Relaxed structures from a DFT study of one Al atom on free-standing monolayer 1T-PtSe2 with two Se vacancies, one in each face and as close as they can be

They can include metastable forms and reference structures, such as a clean host or a free molecule. Learned potentials proposed many of the starting structures, and made any amorphous part.

A slab (AlPt16Se30, net moment 1 μB), relaxed in r2SCAN+rVV10:
47
Lattice="14.737 0 0 -7.3685 12.7626 0 0 0 17" pbc="T T F"
Se 0.893 2.623 7.03
Se 8.158 2.724 7.032
Se 11.893 2.657 7.044
Se 6.434 5.711 7.033
Se -0.928 5.852 7.026
Se -2.77 9.04 7.025
Se 8.243 8.974 7.041
Se 0.943 9.058 7.04
Se -4.655 12.232 7.029
Se 4.59 2.655 7.107
Se 10.104 5.838 7.077
Se 2.781 5.866 7.07
Se -0.903 12.245 7.07
Se 4.657 9.168 7.154
Se 2.896 12.219 7.155
Pt 2.709 1.569 8.348
Pt 0.914 4.784 8.349
Pt -0.919 7.983 8.348
Pt -2.773 11.169 8.349
Pt -0.819 1.619 8.431
Pt 6.412 1.593 8.424
Pt 10.1 1.614 8.376
Pt 4.582 4.764 8.424
Pt 8.274 4.781 8.422
Pt 11.972 4.773 8.374
Pt 6.444 7.945 8.375
Pt 2.785 8.01 8.387
Pt 10.115 7.989 8.374
Pt 0.956 11.177 8.387
Pt -6.381 11.251 8.428
Pt 4.673 11.211 8.583
Se 4.522 0.509 9.714
Se 8.29 0.547 9.71
Se 2.698 3.67 9.714
Se 10.123 3.725 9.719
Se -0.907 3.773 9.698
Se -2.751 6.925 9.693
Se 0.913 6.926 9.686
Se 4.614 6.913 9.711
Se 8.283 6.912 9.719
Se -4.561 10.099 9.696
Se -0.919 10.098 9.685
Se 6.427 3.715 9.766
Se 2.722 10.085 9.757
Se 12.119 0.574 9.895
Se 6.553 10.217 9.896
Al 7.123 12.624 9.975

A slab (AlPt16Se30, net moment 1 μB), relaxed in r2SCAN+rVV10:
47
Lattice="14.737 0 0 -7.3685 12.7626 0 0 0 17" pbc="T T F"
Se 0.827 2.445 6.891
Se -2.757 9.041 6.937
Se 0.918 9.046 6.94
Se -4.644 12.236 6.888
Se 4.611 2.7 7.036
Se 8.312 2.668 7.05
Se 2.73 5.749 7.025
Se 10.18 5.815 7.024
Se 6.585 5.93 6.957
Se 4.652 9.081 6.963
Se 8.277 9.167 6.995
Se -0.919 12.253 6.977
Se 2.812 12.251 6.997
Se -0.891 5.82 7.064
Se 12.097 2.598 7.162
Pt 13.829 0.964 8.01
Pt -2.8 11.178 8.24
Pt 2.696 1.482 8.258
Pt 6.429 1.6 8.342
Pt 4.644 4.814 8.293
Pt -4.617 8.023 8.271
Pt -0.92 7.996 8.295
Pt 2.775 7.972 8.255
Pt 6.49 8.049 8.317
Pt 0.937 11.176 8.282
Pt -6.505 11.366 8.251
Pt 10.17 1.588 8.376
Pt -2.726 4.779 8.433
Pt 0.891 4.784 8.426
Pt 8.314 4.803 8.356
Pt 4.605 11.157 8.354
Al 0.393 2.329 9.404
Se 4.53 0.508 9.597
Se 8.291 0.519 9.644
Se 12.065 0.468 9.622
Se 4.631 6.935 9.589
Se -2.798 6.996 9.629
Se 0.952 6.974 9.627
Se 8.314 6.963 9.646
Se -0.933 10.116 9.605
Se 2.719 10.052 9.603
Se -4.637 10.161 9.566
Se 6.499 10.232 9.604
Se 10.133 3.715 9.716
Se 6.441 3.753 9.655
Se 2.473 3.403 9.943
Se -0.94 4.17 10.112

A slab (AlPt16Se30, net moment 1 μB), relaxed in r2SCAN+rVV10:
47
Lattice="14.737 0 0 -7.3685 12.7626 0 0 0 17" pbc="T T F"
Se -4.429 12.398 6.703
Se 0.886 2.654 6.922
Se 4.834 2.815 6.877
Se 8.341 2.672 7.029
Se 11.906 2.683 6.964
Se 10.145 5.848 7.034
Se -0.92 5.853 6.983
Se 2.783 5.88 7.028
Se -2.781 9.038 6.96
Se 0.946 9.053 7.007
Se -0.881 12.266 6.968
Se 6.484 5.93 7.085
Se 8.267 9.063 7.088
Se 2.907 12.213 7.108
Se 4.654 9.115 7.179
Pt 2.814 1.668 8.178
Pt -2.809 11.21 8.217
Pt -0.887 1.538 8.288
Pt 6.475 1.619 8.32
Pt -2.737 4.771 8.333
Pt 0.917 4.773 8.298
Pt -4.59 7.983 8.343
Pt -0.925 7.991 8.3
Pt 0.934 11.183 8.334
Al -6.369 12.722 8.255
Pt 10.182 1.6 8.384
Pt 4.625 4.809 8.355
Pt 8.317 4.796 8.373
Pt 2.763 7.996 8.385
Pt 6.458 8.007 8.508
Pt 4.605 11.176 8.602
Pt 7.829 10.525 8.957
Se 4.557 0.568 9.553
Se -0.886 3.724 9.64
Se 2.752 3.677 9.6
Se -2.738 6.928 9.65
Se -4.594 10.146 9.643
Se -0.987 10.136 9.597
Se 8.302 0.532 9.681
Se 12.086 0.596 9.718
Se 6.462 3.724 9.68
Se 10.159 3.727 9.685
Se 0.888 6.91 9.653
Se 8.344 6.902 9.741
Se 4.569 6.894 9.751
Se 2.649 10.075 9.755
Se 5.973 9.941 10.297

A slab (AlPt16Se30, net moment 1 μB), relaxed in r2SCAN+rVV10:
47
Lattice="14.737 0 0 -7.3685 12.7626 0 0 0 17" pbc="T T F"
Se 8.088 8.924 6.928
Se 0.918 2.642 7.084
Se 4.708 2.725 7.126
Se -0.952 5.853 7.136
Se 0.894 9.023 7.148
Se -2.822 9.093 7.099
Se -0.907 12.269 7.102
Se 8.381 2.644 7.181
Se 12.084 2.609 7.219
Se 2.754 5.832 7.166
Se 6.438 5.817 7.186
Se 10.128 5.86 7.165
Se 4.53 8.973 7.179
Se 2.875 12.188 7.187
Se -4.704 12.263 7.187
Al 7.022 10.861 7.959
Pt 2.806 1.659 8.322
Pt 0.884 4.765 8.448
Pt -0.983 7.994 8.443
Pt 10.025 8.076 8.401
Pt -2.783 11.216 8.415
Pt 0.918 11.166 8.447
Pt -0.708 1.441 8.465
Pt 6.487 1.609 8.471
Pt 10.248 1.551 8.519
Pt -2.755 4.78 8.491
Pt 4.596 4.777 8.515
Pt 8.315 4.771 8.499
Pt 2.697 7.95 8.516
Pt 6.375 7.912 8.512
Pt 4.634 11.074 8.514
Pt -6.165 12.24 9.051
Se -2.873 6.995 9.736
Se -0.973 10.137 9.744
Se 12.171 0.442 9.77
Se 8.335 0.518 9.787
Se 4.582 0.579 9.751
Se -0.908 3.728 9.808
Se 2.711 3.67 9.768
Se 6.472 3.714 9.832
Se 10.167 3.698 9.825
Se 0.821 6.891 9.801
Se 8.278 6.931 9.788
Se -4.697 10.262 9.752
Se 4.552 6.891 9.859
Se 2.565 10.021 9.906
Se 6.273 9.949 10.072

A slab (AlPt16Se30, net moment 1 μB), relaxed in r2SCAN+rVV10:
47
Lattice="14.737 0 0 -7.3685 12.7626 0 0 0 17" pbc="T T F"
Se 11.725 2.663 6.889
Se -0.917 5.825 7.177
Se 2.78 5.845 7.21
Se 6.447 5.864 7.248
Se 10.114 5.866 7.241
Se -2.809 9.046 7.206
Se 0.899 9.052 7.209
Se 4.63 9.124 7.237
Se 8.266 9.07 7.243
Se 2.774 12.22 7.223
Se -4.745 12.288 7.222
Se 0.876 2.59 7.274
Se 4.69 2.68 7.255
Se 8.217 2.659 7.271
Se -0.954 12.242 7.272
Al 12.821 0.733 7.78
Pt 2.732 1.626 8.498
Pt 10.11 1.592 8.538
Pt 11.993 4.702 8.473
Pt 0.916 4.772 8.515
Pt -0.946 7.967 8.512
Pt 2.764 7.993 8.522
Pt -2.857 11.186 8.524
Pt 8.142 11.32 8.546
Pt 6.435 1.585 8.635
Pt 4.602 4.789 8.577
Pt 8.279 4.793 8.575
Pt 6.447 8.028 8.581
Pt 10.109 7.996 8.571
Pt 0.911 11.163 8.559
Pt 4.666 11.217 8.562
Pt -0.066 1.213 9.138
Se -0.863 3.627 9.828
Se 10.155 3.696 9.846
Se -2.754 6.826 9.812
Se 0.908 6.909 9.828
Se -0.984 10.095 9.848
Se -4.737 10.196 9.803
Se 4.511 0.529 9.885
Se 8.337 0.516 9.922
Se 2.738 3.71 9.87
Se 6.442 3.74 9.931
Se 4.591 6.939 9.871
Se 8.274 6.926 9.896
Se 2.711 10.07 9.902
Se 6.445 10.176 9.896
Se 12.256 0.474 10.111

A slab (AlPt16Se30, net moment 1 μB), relaxed in r2SCAN+rVV10:
47
Lattice="14.737 0 0 -7.3685 12.7626 0 0 0 17" pbc="T T F"
Se 4.742 2.733 7.088
Se 11.805 2.689 7.088
Se 8.236 8.871 7.088
Se 8.274 2.646 7.187
Se -0.929 5.825 7.194
Se 2.747 5.842 7.208
Se 6.433 5.834 7.187
Se 10.124 5.84 7.205
Se -2.783 9.037 7.195
Se 0.922 9.035 7.179
Se 4.632 9.095 7.23
Se -0.93 12.212 7.208
Se 2.828 12.218 7.23
Se 0.849 2.591 7.277
Se -4.696 12.194 7.277
Pt 6.434 1.587 8.518
Pt 10.1 1.579 8.54
Pt 0.904 4.77 8.545
Pt 4.596 4.77 8.518
Pt 8.276 4.772 8.514
Pt 11.961 4.759 8.517
Pt 6.422 7.949 8.54
Pt -0.929 7.967 8.504
Pt 2.768 7.989 8.518
Pt 10.106 7.971 8.517
Pt -2.781 11.152 8.545
Pt 0.939 11.157 8.518
Pt 2.785 1.602 8.568
Pt 13.673 1.659 8.638
Pt 8.277 11.003 8.638
Pt 4.64 11.182 8.619
Al 0.817 0.466 9.295
Se 6.435 3.71 9.846
Se 10.112 3.711 9.849
Se 0.908 6.921 9.843
Se 8.275 6.894 9.849
Se -0.916 10.08 9.843
Se 4.595 0.523 9.869
Se 8.264 0.508 9.866
Se 11.932 0.54 9.908
Se 2.755 3.709 9.869
Se -0.939 3.797 9.912
Se -2.757 6.911 9.853
Se 4.577 6.895 9.865
Se -4.545 10.043 9.912
Se 2.735 10.082 9.861
Se 6.438 10.055 9.907

A slab (Pt16Se30), relaxed in r2SCAN+rVV10:
46
Lattice="14.737 0 0 -7.3685 12.7626 0 0 0 17" pbc="T T F"
Se 0.879 2.531 7.131
Se -0.937 5.793 7.131
Se -2.795 9.011 7.131
Se 0.924 9.013 7.135
Se -4.711 12.214 7.131
Se 4.635 2.647 7.183
Se 8.303 2.635 7.226
Se 12.018 2.556 7.23
Se 2.76 5.804 7.172
Se 6.459 5.829 7.226
Se 10.118 5.812 7.214
Se 4.645 9.074 7.209
Se 8.248 9.087 7.231
Se -0.937 12.207 7.172
Se 2.838 12.204 7.209
Pt 2.718 1.54 8.407
Pt 0.898 4.701 8.446
Pt -0.933 7.94 8.442
Pt -2.823 11.146 8.446
Pt 13.876 1.448 8.5
Pt 6.425 1.557 8.525
Pt 4.586 4.741 8.525
Pt 11.989 4.716 8.5
Pt 2.77 7.955 8.475
Pt 10.104 7.981 8.5
Pt 0.931 11.139 8.475
Pt 8.217 11.249 8.5
Pt 10.179 1.551 8.554
Pt 8.289 4.756 8.558
Pt 6.458 7.996 8.554
Pt 4.638 11.157 8.593
Se 4.518 0.492 9.791
Se 8.293 0.49 9.828
Se -0.892 3.61 9.77
Se 2.711 3.623 9.791
Se -2.762 6.884 9.786
Se 0.897 6.867 9.775
Se 4.596 6.893 9.828
Se 2.721 10.05 9.817
Se -4.663 10.14 9.769
Se -0.947 10.061 9.775
Se 12.067 0.482 9.87
Se 6.431 3.684 9.865
Se 10.151 3.686 9.869
Se 8.293 6.904 9.869
Se 6.477 10.165 9.87
